Relaxed structures from a DFT study of an ordered monolayer of the carboxylic acid C7H6O2 (R-COOH → RCOO* + ½ H2, R = phenyl) on bare Mo(110)

They can include metastable forms, forms that only their symmetry keeps from distorting, and reference structures, such as a clean host or a free molecule. Many lattices were held, and may come from another functional. Learned potentials proposed many of the starting structures, and made any amorphous part.

A slab (14 C, 10 H, 24 Mo and 4 O atoms), relaxed in rev-vdW-DF2 with the first 12 atoms held:
52
Lattice="0 7.7012 0 -5.4456 0 0 0 0 30" pbc="T T F"
Mo -4.538 1.284 1
Mo -1.815 1.284 1
Mo -2.723 3.851 1
Mo 0 3.851 1
Mo -3.63 6.418 1
Mo -0.908 6.418 1
Mo -2.723 0 3.223
Mo 0 0 3.223
Mo -3.63 2.567 3.223
Mo -0.908 2.567 3.223
Mo -4.538 5.134 3.223
Mo -1.815 5.134 3.223
Mo -4.537 1.292 5.435
Mo -0.016 3.841 5.445
Mo -1.803 1.292 5.47
Mo -2.718 3.85 5.463
Mo -3.625 6.432 5.467
Mo -0.923 6.431 5.48
Mo -4.536 5.1 7.509
Mo -2.748 0.017 7.646
Mo -0.846 2.562 7.601
Mo -5.42 0.021 7.708
Mo -3.685 2.608 7.682
Mo -1.917 5.149 7.71
O -5.028 6.23 9.254
O -1.304 3.712 9.383
O -2.683 6.467 9.363
C -3.929 7.033 9.597
O -3.317 2.805 9.824
C -2.279 3.413 10.225
H -0.597 0.79 10.513
C -4.114 7.611 10.962
H -0.189 4.793 11.208
C -5.301 0.581 11.295
C -2.083 3.825 11.614
H -2.249 6.831 11.713
C -0.922 4.537 11.976
C -3.172 7.354 11.967
H -3.938 2.952 12.281
C -0.103 0.969 12.61
C -3.045 3.501 12.582
H -1.03 1.492 12.855
C -3.428 0.032 13.287
C -0.737 4.921 13.3
C -4.619 0.681 13.616
H -5.293 5.493 13.574
C -2.838 3.868 13.908
H -2.688 7.509 14.06
C -1.688 4.579 14.268
H -4.821 0.977 14.649
H -3.581 3.604 14.664
H -1.535 4.875 15.31

A slab (14 C, 10 H, 24 Mo and 4 O atoms), relaxed in rev-vdW-DF2 with the first 12 atoms held:
52
Lattice="0 7.7012 0 -5.4456 0 0 0 0 30" pbc="T T F"
Mo -4.538 1.284 1
Mo -1.815 1.284 1
Mo -2.723 3.851 1
Mo 0 3.851 1
Mo -3.63 6.418 1
Mo -0.908 6.418 1
Mo -2.723 0 3.223
Mo 0 0 3.223
Mo -3.63 2.567 3.223
Mo -0.908 2.567 3.223
Mo -4.538 5.134 3.223
Mo -1.815 5.134 3.223
Mo -0.907 6.432 5.419
Mo -4.551 1.275 5.452
Mo -1.802 1.291 5.455
Mo -2.728 3.851 5.472
Mo -0.003 3.86 5.463
Mo -3.638 6.413 5.482
Mo -3.707 2.559 7.562
Mo -1.742 5.134 7.621
Mo -2.673 7.69 7.605
Mo -0.936 2.537 7.669
Mo -4.536 5.122 7.666
Mo -0.015 7.696 7.697
O -2.374 2.725 9.276
O -3.145 4.928 9.292
C -2.13 4.058 9.598
O -2.874 0.092 9.668
O -5.112 7.614 9.76
C -3.97 0.085 10.33
H -5.234 3.005 10.527
C -1.524 4.23 10.946
C -0.337 3.567 11.293
H -1.979 1.287 11.653
H -3.151 5.45 11.663
C -3.901 0.312 11.784
C -2.217 4.955 11.927
H -0.358 7.078 12.185
C -2.774 0.956 12.324
C -5.305 3.622 12.6
C -4.94 7.584 12.621
H -4.378 3.105 12.857
C -1.739 5.003 13.237
C -0.56 4.337 13.577
C -2.702 1.184 13.696
C -4.841 0.081 13.997
H -2.301 5.564 13.99
H -1.841 1.714 14.107
C -3.73 0.739 14.535
H -0.177 4.377 14.601
H -0.194 7.426 14.651
H -3.667 0.909 15.613

A slab (14 C, 10 H, 24 Mo and 4 O atoms), relaxed in rev-vdW-DF2 with the first 12 atoms held:
52
Lattice="-4.538 5.1342 0 -3.6304 -5.1342 0 0 0 30" pbc="T T F"
Mo -2.723 -3.851 1
Mo -6.353 -1.284 1
Mo -3.63 -1.284 1
Mo -0.908 -1.284 1
Mo -4.538 1.284 1
Mo -1.815 1.284 1
Mo -4.538 -2.567 3.223
Mo -1.815 -2.567 3.223
Mo -5.446 0 3.223
Mo -2.723 0 3.223
Mo 0 0 3.223
Mo -3.63 2.567 3.223
Mo -7.245 1.266 5.447
Mo -4.525 1.289 5.443
Mo -1.809 1.289 5.447
Mo -6.357 -1.281 5.459
Mo -3.63 -1.278 5.46
Mo -0.924 -1.277 5.472
Mo -4.544 -2.594 7.549
Mo -1.859 -2.627 7.62
Mo -0.043 -0.053 7.594
Mo -5.415 -0.003 7.64
Mo -3.587 2.557 7.607
Mo -2.75 0.045 7.705
O -4.086 3.999 9.452
O -2.365 -2.472 9.671
O -5.677 -0.206 9.752
O -2.547 -0.231 9.768
C -6.684 -0.836 10.21
C -2.499 -1.379 10.342
H -4.622 2.391 11.316
C -6.724 -1.243 11.619
H -3.194 -3.539 11.788
C -2.603 -1.462 11.808
C -3.99 2.898 12.05
H -2.041 0.601 12.119
H -5.175 0.145 12.184
C -2.963 -2.676 12.418
C -5.88 -0.606 12.544
C -2.31 -0.342 12.603
C -4.051 2.57 13.401
H -4.752 1.806 13.741
C -3.021 -2.769 13.806
C -5.969 -0.923 13.896
C -2.345 -0.45 13.991
H -3.305 -3.716 14.271
C -3.242 3.234 14.327
C -2.698 -1.661 14.596
H -5.326 -0.415 14.617
H -2.098 0.419 14.606
H -3.313 2.986 15.39
H -2.726 -1.739 15.686

A slab (14 C, 10 H, 28 Mo and 4 O atoms), relaxed in rev-vdW-DF2 with the first 14 atoms held:
56
Lattice="-9.076 2.5671 0 -0.9076 -5.1342 0 0 0 30" pbc="T T F"
Mo -2.723 -3.851 1
Mo -9.076 -1.284 1
Mo -6.353 -1.284 1
Mo -3.63 -1.284 1
Mo -0.908 -1.284 1
Mo -7.261 1.283 1
Mo -4.538 1.284 1
Mo -7.261 -2.567 3.223
Mo -4.538 -2.567 3.223
Mo -1.815 -2.567 3.223
Mo -8.168 0 3.223
Mo -5.446 0 3.223
Mo -2.723 0 3.223
Mo 0 0 3.223
Mo -4.552 1.26 5.433
Mo -2.721 -3.838 5.451
Mo -9.087 -1.267 5.475
Mo -6.356 -1.292 5.455
Mo -3.617 -1.298 5.474
Mo -0.909 -1.305 5.452
Mo -7.25 1.307 5.458
Mo -8.1 -0.003 7.549
Mo -0.984 -5.075 7.607
Mo -4.58 -2.537 7.563
Mo -2.7 -0.022 7.562
Mo -7.265 -2.582 7.664
Mo -5.422 0.079 7.683
Mo -1.768 -2.548 7.821
O -8.701 -2.351 9.277
O -3.393 -2.361 9.337
O -3.999 -0.108 9.318
O -9.287 -0.092 9.365
C -4.345 -1.415 9.588
C -9.572 -1.39 9.701
H -6.184 0.313 10.599
C -5.222 -1.628 10.762
C -1.088 -4.172 11.036
H -4.467 -3.608 11.18
H -1.884 -2.17 11.202
C -6.125 -0.625 11.16
H -8.545 1.497 11.183
C -5.15 -2.821 11.499
C -1.749 -3.127 11.702
C -9.06 2.307 11.702
C -6.929 -0.814 12.28
C -5.943 -2.99 12.634
H -7.624 -0.029 12.584
C -2.208 -3.303 13.005
C -6.838 -1.993 13.027
C -0.425 -0.418 13.013
H -4.959 1.217 13.206
H -2.729 -2.483 13.504
H -0.253 -1.364 13.53
C -1.997 -4.513 13.67
H -7.469 -2.132 13.907
H -2.346 -4.645 14.697

A slab (14 C, 10 H, 28 Mo and 4 O atoms), relaxed in rev-vdW-DF2 with the first 14 atoms held:
56
Lattice="0 7.7012 0 -6.3532 2.5671 0 0 0 30" pbc="T T F"
Mo -1.815 1.284 1
Mo -5.446 3.851 1
Mo -2.723 3.851 1
Mo 0 3.851 1
Mo -3.63 6.418 1
Mo -0.908 6.418 1
Mo -4.538 8.985 1
Mo 0 0 3.223
Mo -3.63 2.567 3.223
Mo -0.908 2.567 3.223
Mo -4.538 5.134 3.223
Mo -1.815 5.134 3.223
Mo -5.446 7.701 3.223
Mo -2.723 7.701 3.223
Mo -3.622 6.396 5.438
Mo -0.912 6.455 5.437
Mo -4.55 8.959 5.429
Mo -1.81 1.276 5.488
Mo -5.427 3.849 5.451
Mo -2.721 3.846 5.477
Mo -0.002 3.845 5.459
Mo -5.379 7.712 7.525
Mo -3.717 2.544 7.596
Mo -0.827 2.588 7.613
Mo -1.786 5.18 7.611
Mo -4.59 5.113 7.662
Mo -2.749 7.733 7.702
Mo -0.018 7.695 7.7
O -1.516 3.756 9.251
O -3.847 3.867 9.29
C -2.635 4.459 9.612
O -2.562 8.029 9.742
O -0.319 0.386 9.759
C -1.45 8.278 10.343
C -2.567 5.107 10.936
H -4.686 5.538 11.016
H -0.432 4.819 11.138
H -3.618 1.6 11.531
C -1.34 5.194 11.618
C -3.733 5.593 11.55
C -1.505 1.18 11.681
H -5.752 3.481 12.067
C -2.729 1.676 12.162
C -0.345 1.29 12.464
C -3.673 6.134 12.833
C -1.293 5.727 12.904
H -4.586 6.514 13.299
C -2.789 2.267 13.421
H -0.336 5.784 13.43
C -2.457 6.194 13.52
C -0.419 1.863 13.73
H -3.736 2.673 13.787
C -1.639 2.353 14.21
H -5.873 4.508 14.346
H -2.412 6.63 14.521
H -1.69 2.815 15.199

A slab (7 C, 5 H, 16 Mo and 2 O atoms), relaxed in rev-vdW-DF2 with the first 8 atoms held:
30
Lattice="-5.4456 0 0 -0.9076 -5.1342 0 0 0 30" pbc="T T F"
Mo -5.446 -3.851 1
Mo -2.723 -3.851 1
Mo -3.63 -1.284 1
Mo -0.908 -1.284 1
Mo -4.538 -2.567 3.223
Mo -1.815 -2.567 3.223
Mo -2.723 0 3.223
Mo 0 0 3.223
Mo -2.714 -3.852 5.424
Mo -5.437 -3.837 5.455
Mo -3.637 -1.272 5.482
Mo -0.93 -1.274 5.478
Mo -4.497 -2.664 7.577
Mo -0.114 -0.007 7.639
Mo -3.722 -5.098 7.672
Mo -1.888 -2.584 7.685
O -0.308 -1.719 9.086
O -2.493 -1.153 9.38
C -1.19 -0.68 9.496
H -3.454 -3.78 10.632
C -1.715 -5.071 10.717
H -4.423 -1.044 11.044
C -2.526 -4.012 11.164
C -5.061 -0.231 11.397
C -2.14 -3.252 12.264
C -5.599 -4.606 12.509
H -2.769 -2.419 12.592
C -0.951 -3.543 12.94
H -4.667 -4.837 13.031
H -0.644 -2.939 13.796

A slab (7 C, 5 H, 16 Mo and 2 O atoms), relaxed in rev-vdW-DF2 with the first 8 atoms held:
30
Lattice="-5.4456 0 0 -0.9076 -5.1342 0 0 0 30" pbc="T T F"
Mo -5.446 -3.851 1
Mo -2.723 -3.851 1
Mo -3.63 -1.284 1
Mo -0.908 -1.284 1
Mo -4.538 -2.567 3.223
Mo -1.815 -2.567 3.223
Mo -2.723 0 3.223
Mo 0 0 3.223
Mo -3.631 -1.295 5.431
Mo -0.879 -1.275 5.449
Mo -5.453 -3.839 5.482
Mo -2.734 -3.841 5.468
Mo -1.847 -2.555 7.623
Mo -2.792 -0.05 7.571
Mo -0.034 -0.041 7.631
Mo -4.525 -2.58 7.704
O -4.062 -3.961 9.325
O -1.713 -3.863 9.294
C -2.918 -3.232 9.574
H -1.039 -1.452 10.426
C -2.953 -2.394 10.801
C -1.901 -1.513 11.098
H -4.87 -3.158 11.44
C -4.059 -2.462 11.663
C -1.966 -0.693 12.22
H -2.062 -5.122 12.418
C -4.105 -1.655 12.801
C -3.069 -0.761 13.078
H -4.965 -1.723 13.471
H -3.121 -0.112 13.955

A slab (7 C, 5 H, 16 Mo and 2 O atoms), relaxed in rev-vdW-DF2 with the first 8 atoms held:
30
Lattice="5.4456 0 0 -1.8152 5.1342 0 0 0 30" pbc="T T F"
Mo 0.908 1.284 1
Mo 3.63 1.284 1
Mo 0 3.851 1
Mo 2.723 3.851 1
Mo 0 0 3.223
Mo 2.723 0 3.223
Mo -0.908 2.567 3.223
Mo 1.815 2.567 3.223
Mo 0.899 1.291 5.421
Mo 3.62 1.269 5.451
Mo 0.004 3.847 5.493
Mo 2.732 3.84 5.464
Mo 0 0.142 7.566
Mo 1.859 2.496 7.613
Mo 4.492 2.606 7.711
Mo 0.987 5.098 7.661
O 1.705 3.734 9.318
O -1.409 4.039 9.297
C 2.965 3.209 9.557
H 1.213 1.343 10.519
C 3.116 2.353 10.763
C 2.121 1.431 11.124
H -0.379 3.146 11.246
C 4.284 2.442 11.537
C 2.295 0.613 12.237
H -0.3 5.03 12.503
C 4.442 1.633 12.664
C 3.455 0.71 13.013
H -0.095 1.721 13.263
H 3.589 0.064 13.884
